Relaxed surfaces of TlErZnS3 (Cmcm)

Miller indices refer to the conventional cell with roughly a = 3.9 Å, b = 14.0 Å, c = 10.4 Å. A slab's termination, or an adsorbate's site, needn't be the most stable one. Unless it was free, the lattice is the bulk crystal's, which may come from another functional.

A (010) slab (8 Er, 24 S, 8 Tl and 8 Zn atoms), relaxed in r2SCAN+rVV10:
48
Lattice="7.822 0 0 0 10.3687 0 0 0 29.4228" pbc="T T F"
Tl 0.122 7.777 7.869
Tl 5.902 2.592 8.197
S 5.906 5.78 9.433
S 5.906 9.773 9.433
S 1.917 5.816 9.47
S 1.917 9.737 9.47
S 3.929 2.592 10.367
S 7.807 2.592 10.414
Zn 1.987 7.777 10.629
Zn 5.841 7.777 10.57
Er 0 5.19 11.248
Er 3.91 5.195 11.176
Er 0 10.363 11.248
Er 3.91 10.358 11.176
Zn 1.967 2.592 11.778
Zn 5.855 2.592 11.84
S 3.936 7.777 12.018
S 7.798 7.777 12.035
S 1.984 0.638 12.967
S 5.837 0.613 12.99
S 1.984 4.546 12.967
S 5.837 4.572 12.99
Tl 1.955 7.777 14.619
Tl 5.868 7.777 14.612
Tl 3.911 2.592 14.804
Tl 7.821 2.592 14.811
S 0.029 5.797 16.433
S 0.029 9.756 16.433
S 3.883 5.822 16.456
S 3.883 9.731 16.456
S 1.93 2.592 17.405
S 5.89 2.592 17.387
Zn 0.011 7.777 17.582
Zn 3.899 7.777 17.644
Er 1.957 0.01 18.247
Er 5.866 0.005 18.174
Er 1.957 5.174 18.247
Er 5.866 5.179 18.174
Zn 3.879 2.592 18.794
Zn 0.025 2.592 18.852
S 5.882 7.777 19.009
S 1.938 7.777 19.056
S 3.95 0.631 19.953
S 7.782 0.596 19.99
S 3.95 4.553 19.953
S 7.782 4.588 19.99
Tl 7.787 7.777 21.226
Tl 5.745 2.592 21.554

A (010) slab (4 Er, 12 S, 4 Tl and 4 Zn atoms), relaxed in r2SCAN+rVV10:
24
Lattice="3.911 0 0 0 10.3687 0 0 0 29.4228" pbc="T T F"
Tl 0 7.777 7.895
S 1.956 5.882 9.45
S 1.956 9.671 9.45
S 0 2.592 10.338
Zn 1.956 7.777 10.758
Er 0 0.041 11.206
Er 0 5.143 11.206
Zn 1.956 2.592 11.705
S 0 7.777 12.098
S 1.956 0.631 12.946
S 1.956 4.553 12.946
Tl 0 2.592 14.742
Tl 1.956 7.777 14.68
S 0 5.815 16.477
S 0 9.738 16.477
S 1.956 2.592 17.325
Zn 0 7.777 17.718
Er 1.956 5.225 18.217
Er 1.956 10.328 18.217
Zn 0 2.592 18.665
S 1.956 7.777 19.085
S 0 0.697 19.973
S 0 4.487 19.973
Tl 1.956 2.592 21.528

A (010) slab (6 Er, 18 S, 6 Tl and 6 Zn atoms), relaxed in r2SCAN+rVV10 with the first 14 atoms held:
36
Lattice="3.911 0 0 0 10.3687 0 0 0 36.4114" pbc="T T F"
Tl 1.956 7.777 14.629
Tl 0 2.592 14.794
S 0 5.81 16.443
S 0 9.743 16.443
S 1.956 2.592 17.38
Zn 0 7.777 17.626
Er 1.956 0 18.206
Er 1.956 5.184 18.206
Zn 0 2.592 18.786
S 1.956 7.777 19.031
S 0 0.625 19.968
S 0 4.559 19.968
Tl 0 7.777 21.617
Tl 1.956 2.592 21.783
Tl 0 7.777 7.895
S 1.956 5.881 9.449
S 1.956 9.672 9.449
S 0 2.592 10.339
Zn 1.956 7.777 10.755
Er 0 0.044 11.208
Er 0 5.141 11.208
Zn 1.956 2.592 11.706
S 0 7.777 12.094
S 1.956 0.633 12.949
S 1.956 4.551 12.949
S 1.956 5.817 23.463
S 1.956 9.736 23.463
S 0 2.592 24.318
Zn 1.956 7.777 24.705
Er 0 5.228 25.204
Er 0 10.325 25.204
Zn 1.956 2.592 25.656
S 0 7.777 26.072
S 1.956 0.697 26.962
S 1.956 4.487 26.962
Tl 0 2.592 28.516
